Relaxed structures from a DFT study of H2O adsorbed on Rh(111) precovered with 7.9 O per nm²

They can include metastable forms and reference structures, such as a clean host or a free molecule. Learned potentials proposed many of the starting structures, and made any amorphous part.

A slab (H2O9Rh64), relaxed in rev-vdW-DF2 with the first 32 atoms held:
75
Lattice="10.7803 0 0 -5.3901 9.336 0 0 0 22.5" pbc="T T F"
Rh 0 1.556 6
Rh 2.695 1.556 6
Rh 5.39 1.556 6
Rh 8.085 1.556 6
Rh -1.347 3.89 6
Rh 1.347 3.89 6
Rh 4.043 3.89 6
Rh 6.738 3.89 6
Rh -2.695 6.224 6
Rh 0 6.224 6
Rh 2.695 6.224 6
Rh 5.39 6.224 6
Rh -4.043 8.558 6
Rh -1.348 8.558 6
Rh 1.348 8.558 6
Rh 4.043 8.558 6
Rh 1.347 0.778 8.2
Rh 4.043 0.778 8.2
Rh 6.738 0.778 8.2
Rh 9.433 0.778 8.2
Rh 0 3.112 8.2
Rh 2.695 3.112 8.2
Rh 5.39 3.112 8.2
Rh 8.085 3.112 8.2
Rh -1.347 5.446 8.2
Rh 1.347 5.446 8.2
Rh 4.043 5.446 8.2
Rh 6.738 5.446 8.2
Rh -2.695 7.78 8.2
Rh 0 7.78 8.2
Rh 2.695 7.78 8.2
Rh 5.39 7.78 8.2
Rh -1.344 2.337 10.331
Rh -2.692 4.673 10.333
Rh 2.695 4.673 10.341
Rh 1.351 7.001 10.339
Rh 1.342 2.335 10.4
Rh 4.035 2.33 10.361
Rh 6.729 2.329 10.411
Rh 0.008 4.67 10.428
Rh 5.386 4.661 10.393
Rh -4.045 7.005 10.354
Rh -1.35 6.994 10.401
Rh 4.039 6.996 10.406
Rh -5.39 9.335 10.351
Rh -2.702 9.331 10.361
Rh -0.008 9.332 10.359
Rh 2.689 9.33 10.401
Rh 2.658 1.508 12.614
Rh 8.043 1.512 12.644
Rh -0.041 1.56 12.582
Rh 5.398 1.561 12.579
Rh -1.345 3.893 12.604
Rh 4.03 3.86 12.573
Rh 6.682 3.87 12.642
Rh -2.717 6.186 12.585
Rh 2.668 6.213 12.599
Rh -1.418 8.551 12.605
Rh 1.309 8.568 12.572
Rh 1.308 3.835 12.691
Rh -0.07 6.215 12.692
Rh 5.315 6.17 12.661
Rh 3.959 8.519 12.665
Rh -4.054 8.553 12.653
O 8.107 3.123 13.827
O 9.448 0.788 13.852
O 2.779 3.063 13.883
O 6.75 5.449 13.854
O 1.364 5.457 13.856
O 5.345 7.75 13.857
O -0.008 7.878 13.876
O -2.709 9.335 13.928
O 5.197 1.461 14.784
H 5.111 0.516 15.036
H 4.347 1.889 15.025

A slab (H2O9Rh64), relaxed in rev-vdW-DF2 with the first 32 atoms held:
75
Lattice="10.7803 0 0 -5.3901 9.336 0 0 0 22.5" pbc="T T F"
Rh 0 1.556 6
Rh 2.695 1.556 6
Rh 5.39 1.556 6
Rh 8.085 1.556 6
Rh -1.347 3.89 6
Rh 1.347 3.89 6
Rh 4.043 3.89 6
Rh 6.738 3.89 6
Rh -2.695 6.224 6
Rh 0 6.224 6
Rh 2.695 6.224 6
Rh 5.39 6.224 6
Rh -4.043 8.558 6
Rh -1.348 8.558 6
Rh 1.348 8.558 6
Rh 4.043 8.558 6
Rh 1.347 0.778 8.2
Rh 4.043 0.778 8.2
Rh 6.738 0.778 8.2
Rh 9.433 0.778 8.2
Rh 0 3.112 8.2
Rh 2.695 3.112 8.2
Rh 5.39 3.112 8.2
Rh 8.085 3.112 8.2
Rh -1.347 5.446 8.2
Rh 1.347 5.446 8.2
Rh 4.043 5.446 8.2
Rh 6.738 5.446 8.2
Rh -2.695 7.78 8.2
Rh 0 7.78 8.2
Rh 2.695 7.78 8.2
Rh 5.39 7.78 8.2
Rh -1.345 2.328 10.329
Rh 1.351 7.001 10.336
Rh 0 0.008 10.377
Rh 1.352 2.343 10.376
Rh 4.04 2.334 10.355
Rh 6.722 2.336 10.38
Rh -2.682 4.668 10.364
Rh 0.002 4.673 10.44
Rh 2.689 4.673 10.361
Rh 5.393 4.671 10.391
Rh -4.043 7.01 10.358
Rh -1.351 6.995 10.405
Rh 4.04 6.988 10.382
Rh -2.699 9.334 10.362
Rh -0.008 9.332 10.359
Rh 2.692 9.33 10.376
Rh -0.043 1.547 12.564
Rh 2.716 1.51 12.612
Rh 8.048 1.474 12.577
Rh 5.399 1.578 12.562
Rh 4.065 3.888 12.554
Rh 6.673 3.883 12.639
Rh -2.692 6.184 12.6
Rh 2.689 6.244 12.582
Rh -1.423 8.554 12.607
Rh 1.36 8.608 12.577
Rh 3.974 8.584 12.567
Rh -1.348 3.874 12.7
Rh 5.325 6.223 12.668
Rh -0.038 6.264 12.7
Rh -4.078 8.599 12.665
Rh 1.366 3.873 12.825
O 8.007 2.979 13.823
O 2.684 0.003 13.933
O -0.059 2.96 13.901
O 2.882 3.057 13.892
O 6.761 5.469 13.858
O 1.409 5.566 13.889
O 5.271 7.847 13.864
O 0.021 7.936 13.868
O 5.242 1.472 14.772
H 5.161 0.524 15.014
H 4.394 1.897 15.027

A slab (H2O9Rh64), relaxed in rev-vdW-DF2 with the first 32 atoms held:
75
Lattice="10.7803 0 0 -5.3901 9.336 0 0 0 22.5" pbc="T T F"
Rh 0 1.556 6
Rh 2.695 1.556 6
Rh 5.39 1.556 6
Rh 8.085 1.556 6
Rh -1.347 3.89 6
Rh 1.347 3.89 6
Rh 4.043 3.89 6
Rh 6.738 3.89 6
Rh -2.695 6.224 6
Rh 0 6.224 6
Rh 2.695 6.224 6
Rh 5.39 6.224 6
Rh -4.043 8.558 6
Rh -1.348 8.558 6
Rh 1.348 8.558 6
Rh 4.043 8.558 6
Rh 1.347 0.778 8.2
Rh 4.043 0.778 8.2
Rh 6.738 0.778 8.2
Rh 9.433 0.778 8.2
Rh 0 3.112 8.2
Rh 2.695 3.112 8.2
Rh 5.39 3.112 8.2
Rh 8.085 3.112 8.2
Rh -1.347 5.446 8.2
Rh 1.347 5.446 8.2
Rh 4.043 5.446 8.2
Rh 6.738 5.446 8.2
Rh -2.695 7.78 8.2
Rh 0 7.78 8.2
Rh 2.695 7.78 8.2
Rh 5.39 7.78 8.2
Rh -1.349 2.338 10.335
Rh 4.04 2.337 10.334
Rh 6.736 2.336 10.335
Rh -1.35 7.003 10.332
Rh 1.345 7.004 10.333
Rh 4.041 7.003 10.332
Rh 6.735 7.004 10.334
Rh 0.004 0.006 10.392
Rh 2.699 0.007 10.393
Rh 5.394 0.009 10.397
Rh 8.089 0.01 10.396
Rh 1.345 2.348 10.353
Rh -2.693 4.676 10.399
Rh 0.004 4.677 10.398
Rh 2.697 4.675 10.399
Rh 5.394 4.675 10.399
Rh -1.343 3.873 12.577
Rh 1.344 3.874 12.64
Rh 4.041 3.873 12.579
Rh 6.739 3.869 12.578
Rh -4.041 8.53 12.57
Rh -1.344 8.533 12.577
Rh 4.043 8.532 12.577
Rh 1.351 8.55 12.572
Rh -0.021 1.449 12.665
Rh 2.709 1.45 12.661
Rh 5.382 1.466 12.682
Rh 8.082 1.465 12.681
Rh -2.704 6.128 12.685
Rh -0.009 6.143 12.66
Rh 2.691 6.14 12.662
Rh 5.385 6.127 12.686
O 1.347 2.288 13.819
O -1.351 2.379 13.835
O 4.032 2.381 13.843
O 6.731 2.376 13.839
O -4.052 7.047 13.841
O -1.354 7.037 13.836
O 4.031 7.039 13.841
O 1.343 7.058 13.828
O 0.981 4.617 15.282
H 1.418 5.453 15.529
H 1.492 3.902 15.7

A slab (H2O9Rh64), relaxed in rev-vdW-DF2 with the first 32 atoms held:
75
Lattice="10.7803 0 0 -5.3901 9.336 0 0 0 22.5" pbc="T T F"
Rh 0 1.556 6
Rh 2.695 1.556 6
Rh 5.39 1.556 6
Rh 8.085 1.556 6
Rh -1.347 3.89 6
Rh 1.347 3.89 6
Rh 4.043 3.89 6
Rh 6.738 3.89 6
Rh -2.695 6.224 6
Rh 0 6.224 6
Rh 2.695 6.224 6
Rh 5.39 6.224 6
Rh -4.043 8.558 6
Rh -1.348 8.558 6
Rh 1.348 8.558 6
Rh 4.043 8.558 6
Rh 1.347 0.778 8.2
Rh 4.043 0.778 8.2
Rh 6.738 0.778 8.2
Rh 9.433 0.778 8.2
Rh 0 3.112 8.2
Rh 2.695 3.112 8.2
Rh 5.39 3.112 8.2
Rh 8.085 3.112 8.2
Rh -1.347 5.446 8.2
Rh 1.347 5.446 8.2
Rh 4.043 5.446 8.2
Rh 6.738 5.446 8.2
Rh -2.695 7.78 8.2
Rh 0 7.78 8.2
Rh 2.695 7.78 8.2
Rh 5.39 7.78 8.2
Rh 4.046 2.335 10.335
Rh 9.432 2.332 10.338
Rh 1.346 7.002 10.342
Rh 6.736 6.991 10.339
Rh 8.087 0.005 10.389
Rh 1.344 2.34 10.356
Rh 6.729 2.331 10.353
Rh -2.684 4.678 10.392
Rh 0.002 4.668 10.43
Rh 2.688 4.678 10.391
Rh 5.39 4.671 10.381
Rh -1.341 6.99 10.367
Rh 4.033 6.993 10.367
Rh -5.386 9.33 10.387
Rh -2.697 9.335 10.383
Rh -0.001 9.333 10.397
Rh 2.727 1.56 12.537
Rh -0.008 1.542 12.578
Rh 5.383 1.56 12.576
Rh 8.046 1.595 12.579
Rh 4.116 3.899 12.571
Rh 6.698 3.938 12.572
Rh -2.692 6.233 12.607
Rh 5.372 6.165 12.602
Rh -4.046 8.614 12.638
Rh -1.389 8.624 12.605
Rh 4.059 8.643 12.634
Rh 1.372 8.652 12.63
Rh -1.397 3.922 12.695
Rh -0.021 6.224 12.706
Rh 2.71 6.247 12.692
Rh 1.375 3.874 12.789
O 5.395 7.713 13.812
O -2.705 7.766 13.849
O -0.024 7.909 13.834
O -0.06 2.985 13.874
O 2.894 3.017 13.878
O 7.944 3.103 13.86
O 1.357 5.494 13.91
O 2.723 7.896 13.861
O 5.247 1.573 14.801
H 4.389 2.009 15.002
H 5.165 0.641 15.091

A slab (O8Rh64), relaxed in rev-vdW-DF2 with the first 32 atoms held:
72
Lattice="10.7803 0 0 -5.3901 9.336 0 0 0 22.5" pbc="T T F"
Rh 0 1.556 6
Rh 2.695 1.556 6
Rh 5.39 1.556 6
Rh 8.085 1.556 6
Rh -1.347 3.89 6
Rh 1.347 3.89 6
Rh 4.043 3.89 6
Rh 6.738 3.89 6
Rh -2.695 6.224 6
Rh 0 6.224 6
Rh 2.695 6.224 6
Rh 5.39 6.224 6
Rh -4.043 8.558 6
Rh -1.348 8.558 6
Rh 1.348 8.558 6
Rh 4.043 8.558 6
Rh 1.347 0.778 8.2
Rh 4.043 0.778 8.2
Rh 6.738 0.778 8.2
Rh 9.433 0.778 8.2
Rh 0 3.112 8.2
Rh 2.695 3.112 8.2
Rh 5.39 3.112 8.2
Rh 8.085 3.112 8.2
Rh -1.347 5.446 8.2
Rh 1.347 5.446 8.2
Rh 4.043 5.446 8.2
Rh 6.738 5.446 8.2
Rh -2.695 7.78 8.2
Rh 0 7.78 8.2
Rh 2.695 7.78 8.2
Rh 5.39 7.78 8.2
Rh -1.34 2.337 10.333
Rh -2.69 4.675 10.336
Rh 2.695 4.673 10.342
Rh 1.351 7.001 10.34
Rh 0.002 -0.001 10.352
Rh 1.343 2.334 10.403
Rh 4.034 2.329 10.356
Rh 6.74 2.334 10.388
Rh 0.006 4.669 10.418
Rh 5.388 4.663 10.393
Rh -4.043 7.005 10.355
Rh -1.349 6.996 10.405
Rh 4.038 6.995 10.406
Rh -2.7 9.331 10.366
Rh -0.008 9.33 10.352
Rh 2.693 9.331 10.4
Rh 5.397 1.56 12.515
Rh 2.672 1.508 12.646
Rh -0.044 1.56 12.583
Rh 4.031 3.844 12.586
Rh -1.347 3.891 12.601
Rh -2.719 6.185 12.585
Rh 2.667 6.211 12.601
Rh -1.412 8.562 12.642
Rh 1.295 8.576 12.583
Rh 8.03 1.509 12.651
Rh 1.304 3.839 12.681
Rh 6.672 3.862 12.652
Rh -0.068 6.208 12.681
Rh 5.313 6.166 12.661
Rh 3.954 8.517 12.665
Rh -4.049 8.556 12.652
O 9.444 0.786 13.848
O 8.107 3.122 13.829
O 2.749 3.082 13.869
O 6.748 5.447 13.851
O 1.365 5.457 13.856
O 5.343 7.749 13.851
O -0.005 7.842 13.864
O -2.728 9.325 13.938
